Relaxed structures from a DFT study of interstitial S inside the layer in free-standing monolayer MoSSe (Janus 2H)

They can include metastable forms and reference structures, such as a clean host or a free molecule. Learned potentials proposed many of the starting structures, and made any amorphous part.

A slab (Mo36S37Se36, charge -2, net moment 2 μB), relaxed in r2SCAN+rVV10:
109
Lattice="19.4219 0 0 -9.7109 16.8198 0 0 0 19" pbc="T T F"
Se -7.738 15.682 7.51
Se 9.703 1.887 7.641
Se -1.631 4.756 7.624
Se -3.254 7.494 7.601
Se 0.006 7.502 7.596
Se 3.252 7.47 7.611
Se 6.489 7.467 7.64
Se 12.929 7.474 7.64
Se -4.856 10.271 7.614
Se -1.613 10.279 7.572
Se 1.625 10.276 7.568
Se 4.869 10.269 7.611
Se -3.201 13.062 7.593
Se 0.003 13.079 7.572
Se 3.217 13.065 7.596
Se -1.612 15.891 7.614
Se 1.594 15.892 7.602
Se 4.778 15.855 7.624
Se 6.437 1.873 7.682
Se 12.969 1.88 7.664
Se 4.837 4.623 7.686
Se 14.568 4.649 7.664
Se 1.614 4.7 7.655
Se 8.083 4.671 7.656
Se 11.326 4.674 7.65
Se 9.708 7.485 7.656
Se 8.126 10.32 7.686
Se 11.308 10.31 7.682
Se -6.432 13.044 7.724
Se 6.448 13.073 7.654
Se -4.802 15.869 7.724
Se 3.147 1.786 7.833
Se 16.227 1.845 7.784
Se 9.738 13.202 7.833
Se -0.015 1.903 7.888
Se 8.056 15.881 7.888
Mo 8.089 2.804 9.348
Mo 11.324 2.803 9.338
Mo 6.467 5.607 9.344
Mo 9.707 5.609 9.34
Mo 12.946 5.612 9.338
Mo -3.248 5.679 9.33
Mo -0.011 5.706 9.337
Mo 3.231 5.65 9.343
Mo -4.848 8.417 9.308
Mo -1.616 8.441 9.279
Mo 1.622 8.44 9.281
Mo 4.852 8.412 9.308
Mo 8.09 8.417 9.344
Mo 11.328 8.414 9.348
Mo -3.201 11.198 9.289
Mo 0.008 11.209 9.261
Mo 3.214 11.196 9.281
Mo 6.434 11.197 9.343
Mo -1.587 13.994 9.289
Mo 1.593 14 9.279
Mo 4.765 13.977 9.337
Mo -0.002 16.81 9.308
Mo 3.17 16.794 9.33
Mo 4.853 2.78 9.414
Mo 14.565 2.805 9.381
Mo -1.61 3.084 9.442
Mo -6.426 11.146 9.364
Mo 9.731 11.228 9.414
Mo -4.728 13.944 9.354
Mo 6.236 16.673 9.442
Mo -3.154 16.813 9.364
Mo 1.623 3.008 9.48
Mo 7.918 13.911 9.48
Mo -7.895 14.032 9.517
Mo -6.388 16.642 9.517
Mo 18.538 0.511 9.834
S -8.729 16.254 9.919
S 9.713 1.855 10.849
S -3.231 7.538 10.834
S 3.232 7.528 10.834
S 12.961 7.481 10.849
S 0.002 7.571 10.828
S -4.787 10.244 10.85
S -1.588 10.285 10.806
S 1.605 10.287 10.805
S 4.808 10.258 10.834
S 3.156 13.033 10.828
S 0.011 13.053 10.806
S -1.554 15.844 10.85
S 1.568 15.85 10.834
S 3.207 1.839 10.93
S 16.222 1.848 10.878
S 6.503 1.863 10.901
S 12.927 1.855 10.865
S 4.846 4.692 10.877
S 8.09 4.677 10.863
S 11.327 4.674 10.858
S 14.569 4.699 10.865
S -1.646 4.906 10.933
S 1.621 4.873 10.935
S 6.461 7.484 10.851
S 9.706 7.476 10.863
S 8.071 10.277 10.877
S 11.35 10.257 10.901
S -6.285 12.943 10.911
S -3.126 13.019 10.855
S 6.302 12.98 10.935
S 9.722 13.123 10.93
S -4.64 15.792 10.911
S 4.64 15.793 10.932
S -0.021 2.296 11.134
S 7.713 15.691 11.133
S -7.408 15.49 11.49

A slab (Mo36S37Se36, charge -2, net moment 4 μB), relaxed in r2SCAN+rVV10:
109
Lattice="19.4219 0 0 -9.7109 16.8198 0 0 0 19" pbc="T T F"
Se -7.795 15.724 7.483
Se 9.718 1.888 7.736
Se 1.624 4.713 7.739
Se 8.096 4.671 7.744
Se 11.341 4.668 7.748
Se -1.622 4.783 7.701
Se -3.256 7.501 7.7
Se 0.007 7.517 7.688
Se 3.252 7.481 7.695
Se 6.492 7.468 7.722
Se 9.716 7.476 7.744
Se 12.937 7.464 7.735
Se -4.858 10.275 7.704
Se -1.62 10.288 7.668
Se 1.617 10.283 7.659
Se 4.861 10.267 7.695
Se -3.215 13.072 7.686
Se -0.006 13.083 7.668
Se 3.207 13.06 7.688
Se 6.445 13.061 7.741
Se 4.761 15.837 7.702
Se -1.615 15.894 7.705
Se 1.589 15.892 7.7
Se 6.453 1.877 7.766
Se 12.987 1.876 7.765
Se 4.849 4.648 7.755
Se 14.582 4.639 7.765
Se 8.113 10.301 7.755
Se 11.314 10.296 7.765
Se -6.428 13.038 7.771
Se -4.793 15.87 7.773
Se 3.18 1.799 7.898
Se 16.259 1.829 7.887
Se 9.75 13.173 7.902
Se 0.014 1.92 7.978
Se 8.058 15.85 7.98
Mo 8.099 2.806 9.437
Mo 11.341 2.8 9.437
Mo 6.473 5.613 9.427
Mo 9.717 5.605 9.432
Mo 12.959 5.602 9.437
Mo -3.238 5.678 9.424
Mo -0.005 5.715 9.426
Mo 3.243 5.662 9.424
Mo -4.851 8.423 9.404
Mo -1.616 8.449 9.375
Mo 1.625 8.448 9.372
Mo 4.854 8.413 9.392
Mo 8.089 8.412 9.427
Mo 11.333 8.405 9.437
Mo -6.433 11.154 9.446
Mo -3.213 11.205 9.382
Mo 0.002 11.214 9.357
Mo 3.209 11.192 9.372
Mo 6.432 11.184 9.425
Mo -4.764 13.963 9.432
Mo -1.597 14.004 9.382
Mo 1.588 13.999 9.375
Mo 4.761 13.97 9.427
Mo -3.165 16.816 9.447
Mo -0.007 16.813 9.405
Mo 3.177 16.789 9.424
Mo 4.875 2.815 9.485
Mo 14.593 2.79 9.475
Mo -1.579 3.12 9.52
Mo 9.714 11.193 9.485
Mo -7.88 14.075 9.545
Mo -6.415 16.621 9.545
Mo 6.222 16.631 9.521
Mo 1.653 3.014 9.559
Mo 7.931 13.884 9.561
S -8.725 16.253 9.848
Mo 18.412 0.586 9.883
S 9.719 1.857 10.945
S -3.232 7.542 10.926
S 3.237 7.533 10.92
S 6.463 7.484 10.936
S 12.965 7.478 10.944
S 0.008 7.579 10.919
S -4.799 10.257 10.94
S -1.596 10.294 10.9
S 1.602 10.291 10.899
S 4.808 10.254 10.92
S -3.158 13.039 10.938
S 3.154 13.028 10.92
S 0 13.059 10.901
S -1.57 15.851 10.94
S 1.566 15.852 10.927
S 3.236 1.828 10.982
S 12.95 1.848 10.962
S 16.3 1.805 10.97
S 6.501 1.869 10.977
S 4.855 4.708 10.963
S 8.095 4.679 10.95
S 11.336 4.671 10.954
S 14.588 4.685 10.961
S -1.63 4.917 11.031
S 1.638 4.877 11.016
S 9.708 7.474 10.95
S 8.065 10.266 10.964
S 11.345 10.258 10.977
S -6.322 12.971 10.991
S 6.309 12.967 11.017
S 9.754 13.108 10.981
S -4.683 15.812 10.989
S 4.64 15.777 11.031
S 0.024 2.28 11.216
S 7.751 15.665 11.216
S -7.643 15.638 11.517

A slab (Mo36S37Se36, charge -2), relaxed in HSE06:
109
Lattice="19.289 0 0 -9.6445 16.7047 0 0 0 19" pbc="T T F"
Se -7.566 15.505 7.519
Se 9.614 1.874 7.716
Se 12.834 1.879 7.728
Se 8.005 4.645 7.741
Se -1.642 4.719 7.715
Se 11.218 4.66 7.724
Se 14.435 4.65 7.728
Se -3.221 7.44 7.682
Se 0.023 7.424 7.696
Se 3.235 7.394 7.732
Se 6.435 7.421 7.749
Se 9.624 7.45 7.741
Se 12.828 7.442 7.716
Se -4.791 10.179 7.683
Se -1.564 10.183 7.661
Se 1.646 10.186 7.681
Se 4.858 10.206 7.733
Se -3.122 12.939 7.66
Se 0.044 12.967 7.661
Se 3.226 12.972 7.696
Se -1.567 15.764 7.684
Se 1.591 15.774 7.682
Se 4.736 15.767 7.715
Se 6.38 1.854 7.762
Se 16.048 1.871 7.838
Se 1.59 4.615 7.781
Se 4.785 4.579 7.782
Se 8.072 10.271 7.782
Se 11.229 10.253 7.762
Se -6.318 12.904 7.767
Se 6.443 13.02 7.781
Se -4.69 15.725 7.767
Se 3.097 1.743 7.901
Se -0.08 1.926 7.872
Se 9.684 13.151 7.901
Se 7.937 15.81 7.872
Mo 8.015 2.785 9.418
Mo 11.215 2.797 9.4
Mo 14.406 2.819 9.434
Mo -3.247 5.641 9.398
Mo -0.026 5.636 9.422
Mo 3.202 5.568 9.444
Mo 6.409 5.56 9.433
Mo 9.619 5.583 9.414
Mo 12.83 5.593 9.4
Mo -4.807 8.354 9.377
Mo -1.591 8.363 9.363
Mo 1.619 8.359 9.385
Mo 4.825 8.351 9.416
Mo 8.033 8.374 9.433
Mo 11.24 8.371 9.418
Mo -6.349 11.049 9.423
Mo -3.146 11.098 9.358
Mo 0.034 11.117 9.351
Mo 3.215 11.123 9.385
Mo 6.423 11.148 9.444
Mo -4.642 13.816 9.402
Mo -1.54 13.88 9.358
Mo 1.606 13.9 9.363
Mo 4.751 13.909 9.422
Mo -3.099 16.679 9.423
Mo 0.006 16.691 9.377
Mo 3.136 16.696 9.398
Mo 4.791 2.739 9.483
Mo 1.483 2.858 9.542
Mo -1.661 3.015 9.502
Mo 9.668 11.186 9.483
Mo -7.763 13.895 9.541
Mo 7.911 13.991 9.542
Mo -6.271 16.48 9.541
Mo 6.203 16.636 9.502
Mo 18.55 0.427 9.762
S -8.555 16.076 9.881
S 9.629 1.843 10.909
S 12.799 1.861 10.92
S 15.998 1.9 10.935
S 8.025 4.641 10.935
S 11.229 4.653 10.916
S 14.433 4.69 10.92
S 3.21 7.443 10.929
S 6.422 7.428 10.94
S 9.638 7.435 10.935
S 12.863 7.444 10.909
S -3.21 7.476 10.901
S 0.003 7.484 10.913
S -4.731 10.159 10.911
S -1.557 10.195 10.881
S 1.613 10.205 10.896
S 4.804 10.203 10.929
S -3.067 12.907 10.913
S 0.037 12.955 10.881
S 3.165 12.96 10.914
S -1.519 15.722 10.911
S 1.565 15.747 10.901
S 3.148 1.763 10.967
S 6.443 1.833 10.955
S 4.803 4.622 10.961
S 1.574 4.738 10.984
S -1.669 4.843 10.983
S 8.043 10.234 10.961
S 11.279 10.209 10.955
S -6.187 12.826 10.955
S 6.328 12.972 10.984
S 9.691 13.097 10.967
S -4.557 15.65 10.955
S 4.616 15.728 10.983
S -0.142 2.206 11.194
S 7.663 15.725 11.194
S -7.298 15.35 11.481

A slab (Mo36S37Se36, charge -2, net moment 2 μB), relaxed in HSE06:
109
Lattice="19.289 0 0 -9.6445 16.7047 0 0 0 19" pbc="T T F"
Se -7.686 15.574 7.535
Se 9.637 1.875 7.649
Se -1.62 4.722 7.638
Se -3.235 7.441 7.608
Se 3.23 7.42 7.615
Se 6.445 7.415 7.645
Se 12.839 7.421 7.649
Se 0.003 7.452 7.599
Se -4.827 10.2 7.621
Se -1.605 10.208 7.574
Se 1.611 10.206 7.569
Se 4.834 10.197 7.615
Se -3.179 12.972 7.597
Se 0.001 12.991 7.574
Se 3.192 12.976 7.599
Se 4.745 15.747 7.638
Se -1.603 15.785 7.621
Se 1.583 15.785 7.609
Se 6.392 1.86 7.691
Se 12.882 1.868 7.678
Se 4.803 4.591 7.695
Se 8.028 4.638 7.662
Se 11.25 4.641 7.659
Se 14.468 4.614 7.678
Se 1.602 4.671 7.662
Se 9.642 7.433 7.662
Se 8.07 10.25 7.695
Se 11.229 10.239 7.691
Se -6.387 12.955 7.732
Se 6.4 12.982 7.662
Se -4.768 15.759 7.732
Se 3.123 1.774 7.849
Se 16.12 1.83 7.811
Se 9.67 13.113 7.849
Se -0.017 1.885 7.917
Se 8.003 15.777 7.917
Mo 8.033 2.785 9.347
Mo 11.245 2.784 9.34
Mo -3.227 5.643 9.333
Mo 3.211 5.617 9.341
Mo 6.424 5.569 9.342
Mo 9.64 5.571 9.34
Mo 12.856 5.574 9.34
Mo -0.011 5.675 9.337
Mo -4.816 8.36 9.307
Mo -1.607 8.386 9.275
Mo 1.61 8.385 9.275
Mo 4.818 8.355 9.303
Mo 8.034 8.357 9.342
Mo 11.249 8.355 9.347
Mo -3.179 11.122 9.284
Mo 0.005 11.134 9.255
Mo 3.188 11.118 9.275
Mo 6.385 11.115 9.342
Mo -1.577 13.897 9.285
Mo 1.579 13.903 9.275
Mo 4.725 13.877 9.337
Mo -0.003 16.695 9.307
Mo 3.144 16.678 9.333
Mo 4.822 2.761 9.415
Mo 14.462 2.787 9.389
Mo -6.384 11.07 9.364
Mo 9.664 11.148 9.415
Mo -4.692 13.845 9.353
Mo -3.134 16.698 9.364
Mo 1.615 3.002 9.486
Mo -1.599 3.069 9.455
Mo 7.852 13.805 9.486
Mo -7.835 13.93 9.52
Mo -6.337 16.525 9.52
Mo 6.188 16.555 9.455
Mo 18.406 0.51 9.856
S -8.662 16.138 9.938
S 9.644 1.841 10.842
S 6.414 7.433 10.841
S 12.872 7.432 10.842
S -3.209 7.491 10.825
S 0.001 7.527 10.817
S 3.209 7.482 10.822
S -4.753 10.174 10.84
S -1.577 10.216 10.794
S 1.59 10.218 10.792
S 4.769 10.185 10.822
S -3.101 12.927 10.845
S 3.127 12.94 10.817
S 0.008 12.963 10.794
S -1.543 15.734 10.84
S 1.552 15.738 10.825
S 3.187 1.828 10.925
S 12.833 1.84 10.863
S 16.108 1.836 10.882
S 6.461 1.85 10.895
S 8.034 4.646 10.855
S 11.248 4.643 10.852
S 4.813 4.664 10.868
S 14.467 4.671 10.863
S -1.633 4.885 10.93
S 1.611 4.856 10.932
S 9.638 7.424 10.855
S 8.012 10.204 10.868
S 11.273 10.184 10.895
S -6.234 12.851 10.905
S 6.245 12.882 10.932
S 9.655 13.03 10.924
S -4.602 15.678 10.905
S 4.598 15.676 10.93
S -0.018 2.296 11.134
S 7.647 15.572 11.133
S -7.362 15.387 11.465

A slab (Mo36S37Se36, charge -2), relaxed in HSE06:
109
Lattice="19.289 0 0 -9.6445 16.7047 0 0 0 19" pbc="T T F"
Se -7.66 15.559 7.529
Se -3.231 7.443 7.636
Se 0.008 7.446 7.634
Se -4.819 10.196 7.644
Se -1.596 10.203 7.605
Se 1.619 10.202 7.608
Se -3.167 12.965 7.62
Se 0.01 12.985 7.605
Se 3.2 12.975 7.634
Se -1.595 15.78 7.644
Se 1.583 15.782 7.636
Se 6.389 1.859 7.716
Se 9.632 1.874 7.673
Se 12.871 1.87 7.699
Se 4.798 4.589 7.726
Se 8.022 4.641 7.69
Se 11.242 4.646 7.684
Se 14.461 4.623 7.7
Se -1.626 4.723 7.668
Se 1.6 4.659 7.703
Se 3.23 7.414 7.655
Se 6.442 7.417 7.681
Se 9.637 7.437 7.69
Se 12.837 7.426 7.674
Se 4.839 10.2 7.655
Se 11.229 10.242 7.716
Se 8.069 10.255 7.726
Se -6.373 12.944 7.747
Se 6.41 12.99 7.703
Se -4.752 15.752 7.747
Se 4.741 15.751 7.667
Se 16.104 1.839 7.83
Se 3.118 1.77 7.863
Se -0.033 1.899 7.911
Se 9.67 13.119 7.863
Se 7.983 15.784 7.91
Mo -4.815 8.36 9.333
Mo -1.603 8.382 9.307
Mo 1.611 8.379 9.314
Mo 4.82 8.354 9.342
Mo -3.174 11.118 9.311
Mo 0.011 11.13 9.289
Mo 3.194 11.12 9.314
Mo -1.571 13.894 9.311
Mo 1.584 13.902 9.307
Mo -0.003 16.694 9.332
Mo 4.813 2.756 9.439
Mo 8.028 2.785 9.372
Mo 11.238 2.787 9.363
Mo 14.448 2.795 9.411
Mo -3.232 5.645 9.358
Mo 3.208 5.605 9.378
Mo 6.42 5.567 9.373
Mo 9.635 5.574 9.366
Mo 12.85 5.579 9.363
Mo -0.014 5.666 9.369
Mo 8.034 8.361 9.373
Mo 11.247 8.359 9.372
Mo -6.377 11.067 9.385
Mo 6.395 11.124 9.377
Mo 9.664 11.159 9.439
Mo -4.684 13.841 9.371
Mo 4.73 13.884 9.369
Mo -3.128 16.694 9.385
Mo 3.139 16.682 9.358
Mo 1.583 2.959 9.506
Mo -1.614 3.058 9.479
Mo -7.825 13.925 9.527
Mo 7.873 13.854 9.506
Mo -6.328 16.519 9.527
Mo 6.19 16.573 9.478
Mo 18.434 0.494 9.843
S -8.643 16.126 9.924
S -1.575 10.213 10.825
S 1.594 10.216 10.829
S 0.012 12.962 10.825
S 3.179 1.812 10.944
S 6.455 1.846 10.916
S 9.64 1.842 10.866
S 12.823 1.845 10.886
S 16.078 1.854 10.903
S 8.032 4.644 10.883
S 11.243 4.645 10.875
S 4.811 4.652 10.9
S 14.459 4.677 10.886
S 6.417 7.432 10.875
S 9.639 7.426 10.883
S 12.869 7.435 10.866
S -3.211 7.49 10.854
S 0.001 7.517 10.852
S 3.209 7.472 10.86
S -4.751 10.173 10.865
S 4.778 10.19 10.86
S 8.021 10.212 10.9
S 11.273 10.191 10.916
S -6.229 12.85 10.921
S -3.098 12.925 10.869
S 3.135 12.945 10.852
S 9.665 13.045 10.943
S -4.598 15.675 10.921
S -1.541 15.732 10.865
S 1.553 15.741 10.853
S 1.602 4.822 10.953
S -1.643 4.879 10.954
S 6.27 12.907 10.952
S 4.598 15.688 10.953
S -0.052 2.276 11.164
S 7.647 15.612 11.163
S -7.354 15.382 11.471

A slab (Mo36S37Se36), relaxed in r2SCAN+rVV10:
109
Lattice="19.4219 0 0 -9.7109 16.8198 0 0 0 19" pbc="T T F"
Se 8.09 15.891 6.94
Se -0.005 1.848 8.818
Se 16.192 1.848 8.819
Se 3.231 1.865 8.805
Se 6.472 1.869 8.796
Se 9.715 1.869 8.797
Se 12.957 1.864 8.806
Se -1.618 4.658 8.803
Se 1.616 4.665 8.799
Se 4.855 4.67 8.796
Se 8.093 4.672 8.795
Se 11.332 4.67 8.797
Se 14.569 4.664 8.8
Se -3.237 7.471 8.793
Se 0 7.472 8.793
Se 3.239 7.475 8.795
Se 6.476 7.478 8.796
Se 9.71 7.477 8.797
Se 12.947 7.474 8.795
Se -4.859 10.28 8.793
Se -1.618 10.279 8.791
Se 1.623 10.281 8.793
Se 4.861 10.285 8.8
Se 8.093 10.286 8.806
Se 11.324 10.284 8.8
Se -6.486 13.088 8.803
Se -3.239 13.084 8.792
Se 0.004 13.084 8.793
Se 3.251 13.089 8.803
Se 6.491 13.098 8.818
Se 9.695 13.097 8.82
Se -8.113 15.89 8.818
Se -4.862 15.887 8.799
Se -1.618 15.887 8.794
Se 1.627 15.887 8.8
Se 4.877 15.891 8.819
S 8.091 15.885 9.049
Mo 0.011 0.006 10.532
Mo 6.474 0 10.486
Mo 9.713 0 10.487
Mo 16.175 0.006 10.534
Mo 1.613 2.803 10.498
Mo 4.856 2.803 10.489
Mo 8.093 2.802 10.486
Mo 11.332 2.803 10.49
Mo 14.574 2.803 10.5
Mo 17.804 2.797 10.507
Mo -3.237 5.605 10.488
Mo 0.001 5.606 10.488
Mo 3.237 5.605 10.486
Mo 6.474 5.606 10.486
Mo 9.712 5.606 10.486
Mo 12.949 5.606 10.487
Mo -4.855 8.41 10.483
Mo -1.618 8.409 10.482
Mo 1.619 8.41 10.483
Mo 4.857 8.41 10.487
Mo 8.093 8.411 10.49
Mo 11.329 8.41 10.487
Mo -6.475 11.213 10.488
Mo -3.237 11.213 10.481
Mo 0.001 11.214 10.482
Mo 3.238 11.214 10.488
Mo 6.472 11.218 10.5
Mo 9.714 11.217 10.5
Mo -4.855 14.017 10.487
Mo -1.618 14.016 10.482
Mo 1.62 14.018 10.488
Mo 4.863 14.019 10.507
Mo 8.092 14.004 10.535
Mo 11.324 14.019 10.507
Mo -6.477 16.815 10.498
Mo 3.241 16.815 10.5
S 0.005 1.884 12.041
S 3.239 1.87 12.016
S 6.476 1.868 12.01
S 9.711 1.868 12.01
S 12.947 1.869 12.018
S 16.183 1.884 12.042
S -1.618 4.678 12.015
S 1.619 4.678 12.013
S 4.856 4.673 12.01
S 8.093 4.672 12.008
S 11.33 4.673 12.011
S 14.566 4.678 12.014
S -3.236 7.478 12.007
S 0 7.478 12.006
S 3.236 7.476 12.007
S 6.473 7.474 12.01
S 9.712 7.474 12.01
S 12.95 7.476 12.008
S -4.853 10.278 12.006
S -1.618 10.279 12.003
S 1.617 10.278 12.006
S 4.851 10.275 12.014
S 8.092 10.276 12.018
S 11.334 10.275 12.014
S -6.467 13.079 12.014
S -3.234 13.081 12.006
S -0.001 13.081 12.006
S 3.233 13.079 12.015
S 6.462 13.071 12.043
S 9.723 13.071 12.042
S -8.077 15.881 12.041
S -4.85 15.883 12.012
S -1.618 15.884 12.007
S 1.614 15.883 12.014
S 4.842 15.88 12.041
S 8.093 15.886 12.06

A slab (Mo36S37Se36), relaxed in HSE06:
109
Lattice="19.289 0 0 -9.6445 16.7047 0 0 0 19" pbc="T T F"
Se 8.038 15.776 6.945
Se -0.005 1.836 8.83
Se 16.08 1.836 8.83
Se 3.209 1.852 8.82
Se 6.428 1.856 8.811
Se 9.648 1.856 8.812
Se 12.867 1.852 8.82
Se -1.607 4.627 8.818
Se 1.606 4.633 8.814
Se 4.822 4.638 8.811
Se 8.038 4.64 8.811
Se 11.254 4.638 8.812
Se 14.469 4.633 8.814
Se -3.215 7.42 8.808
Se 0.001 7.421 8.808
Se 3.217 7.423 8.809
Se 6.432 7.426 8.811
Se 9.644 7.426 8.812
Se 12.858 7.423 8.809
Se -4.825 10.21 8.808
Se -1.607 10.208 8.806
Se 1.611 10.21 8.808
Se 4.828 10.214 8.814
Se 8.038 10.216 8.82
Se 11.248 10.214 8.814
Se -6.44 12.999 8.817
Se -3.217 12.994 8.808
Se 0.004 12.995 8.808
Se 3.227 12.999 8.817
Se 6.445 13.008 8.83
Se 9.631 13.007 8.83
Se -8.057 15.782 8.83
Se -4.829 15.778 8.814
Se -1.607 15.778 8.809
Se 1.615 15.778 8.814
Se 4.843 15.782 8.831
S 8.038 15.777 9.058
Mo 0.01 0.005 10.536
Mo 6.429 0 10.493
Mo 9.646 0 10.493
Mo 16.065 0.005 10.536
Mo 1.602 2.783 10.505
Mo 4.822 2.783 10.496
Mo 8.038 2.784 10.493
Mo 11.254 2.783 10.497
Mo 14.473 2.783 10.505
Mo 17.682 2.777 10.512
Mo -3.215 5.567 10.494
Mo 0.001 5.567 10.494
Mo 3.215 5.567 10.493
Mo 6.43 5.568 10.493
Mo 9.645 5.568 10.493
Mo 12.86 5.567 10.493
Mo -4.821 8.352 10.489
Mo -1.607 8.352 10.488
Mo 1.608 8.352 10.489
Mo 4.823 8.353 10.493
Mo 8.038 8.354 10.496
Mo 11.252 8.353 10.493
Mo -6.43 11.137 10.494
Mo -3.215 11.137 10.488
Mo 0.001 11.137 10.488
Mo 3.216 11.137 10.494
Mo 6.428 11.142 10.504
Mo 9.648 11.142 10.504
Mo -4.822 13.921 10.494
Mo -1.607 13.92 10.489
Mo 1.609 13.921 10.494
Mo 4.829 13.924 10.512
Mo 8.037 13.91 10.536
Mo 11.247 13.924 10.512
Mo -6.433 16.7 10.505
Mo 3.219 16.7 10.505
S 0.004 1.87 12.038
S 3.216 1.856 12.016
S 6.431 1.855 12.01
S 9.644 1.855 12.01
S 12.859 1.856 12.016
S 16.072 1.87 12.039
S -1.607 4.646 12.013
S 1.608 4.645 12.012
S 4.823 4.641 12.01
S 8.038 4.64 12.008
S 11.252 4.641 12.01
S 14.467 4.645 12.012
S -3.214 7.426 12.006
S 0 7.426 12.006
S 3.214 7.425 12.007
S 6.429 7.424 12.01
S 9.646 7.424 12.009
S 12.861 7.425 12.007
S -4.82 10.208 12.006
S -1.607 10.208 12.003
S 1.606 10.208 12.006
S 4.819 10.206 12.012
S 8.038 10.207 12.016
S 11.256 10.206 12.012
S -6.424 12.99 12.013
S -3.213 12.991 12.006
S -0.001 12.991 12.006
S 3.211 12.99 12.013
S 6.42 12.983 12.038
S 9.656 12.983 12.038
S -8.022 15.772 12.038
S -4.817 15.774 12.012
S -1.607 15.775 12.007
S 1.604 15.774 12.013
S 4.809 15.772 12.038
S 8.038 15.777 12.055

A slab (Mo36S37Se36, charge +2), relaxed in HSE06:
109
Lattice="19.289 0 0 -9.6445 16.7047 0 0 0 19" pbc="T T F"
Se 9.642 1.863 7.849
Se -0.003 1.975 7.823
Se 4.831 4.645 7.848
Se 8.04 4.639 7.849
Se 11.244 4.639 7.849
Se 14.453 4.645 7.849
Se -3.218 7.426 7.834
Se -0.003 7.434 7.83
Se 3.213 7.426 7.834
Se 6.43 7.414 7.849
Se 12.854 7.414 7.848
Se -1.603 10.206 7.83
Se 1.598 10.206 7.83
Se -6.33 12.935 7.823
Se 6.325 12.935 7.823
Se -0.003 12.995 7.834
Se -1.601 15.786 7.849
Se 1.596 15.786 7.849
Se 3.224 1.875 7.884
Se 6.433 1.861 7.862
Se 12.851 1.861 7.862
Se 16.06 1.875 7.884
Se -1.623 4.675 7.851
Se 1.618 4.675 7.851
Se 9.642 7.419 7.862
Se -4.803 10.182 7.851
Se 4.798 10.182 7.851
Se 8.025 10.191 7.884
Se 11.259 10.191 7.884
Se -3.182 12.989 7.851
Se 3.177 12.989 7.851
Se -4.803 15.78 7.884
Se 4.798 15.78 7.884
Se 9.642 12.922 7.965
Se -7.977 15.814 7.965
Se 7.972 15.814 7.965
Mo 6.452 0.002 9.55
Mo 9.642 0.008 9.536
Mo 12.832 0.002 9.55
Mo 4.832 2.807 9.55
Mo 8.041 2.789 9.538
Mo 11.243 2.789 9.538
Mo 14.451 2.807 9.55
Mo -0.003 5.599 9.528
Mo 3.225 5.588 9.531
Mo 6.433 5.566 9.536
Mo 9.642 5.562 9.538
Mo 12.851 5.566 9.536
Mo 16.059 5.588 9.531
Mo 4.81 8.334 9.531
Mo 8.022 8.332 9.55
Mo 11.262 8.332 9.55
Mo 14.474 8.334 9.531
Mo -1.607 8.356 9.519
Mo 1.602 8.356 9.519
Mo -3.192 11.123 9.528
Mo -0.003 11.134 9.519
Mo 3.187 11.123 9.528
Mo -1.588 13.924 9.531
Mo 1.583 13.924 9.532
Mo 3.286 0.044 9.597
Mo 15.998 0.044 9.597
Mo -0.002 0.328 9.627
Mo -1.607 2.845 9.56
Mo 1.602 2.845 9.56
Mo -6.379 11.111 9.56
Mo 6.374 11.111 9.56
Mo 9.642 11.053 9.596
Mo -7.757 13.759 9.627
Mo 7.752 13.759 9.627
Mo -4.775 13.889 9.56
Mo 4.769 13.889 9.56
S 9.642 14.85 9.739
S -3.208 7.431 11.048
S -0.003 7.444 11.044
S 3.203 7.431 11.048
S -1.594 10.201 11.044
S 1.589 10.201 11.044
S -0.003 12.983 11.048
S 3.235 1.916 11.08
S 6.444 1.867 11.06
S 9.642 1.862 11.056
S 12.84 1.867 11.06
S 16.048 1.916 11.081
S 8.038 4.64 11.056
S 11.246 4.64 11.056
S -1.622 4.705 11.058
S 1.617 4.705 11.058
S 4.829 4.661 11.059
S 14.454 4.661 11.059
S 6.415 7.408 11.059
S 9.642 7.406 11.06
S 12.869 7.408 11.059
S -4.776 10.167 11.058
S 4.771 10.167 11.058
S 7.996 10.161 11.081
S 11.288 10.161 11.081
S -3.156 12.973 11.058
S 3.151 12.973 11.058
S -4.763 15.769 11.081
S -1.588 15.777 11.059
S 1.583 15.777 11.059
S 4.758 15.769 11.081
S -0.003 2.069 11.177
S 9.642 12.85 11.159
S -6.249 12.888 11.177
S 6.244 12.889 11.177
S -7.915 15.85 11.159
S 7.91 15.85 11.159
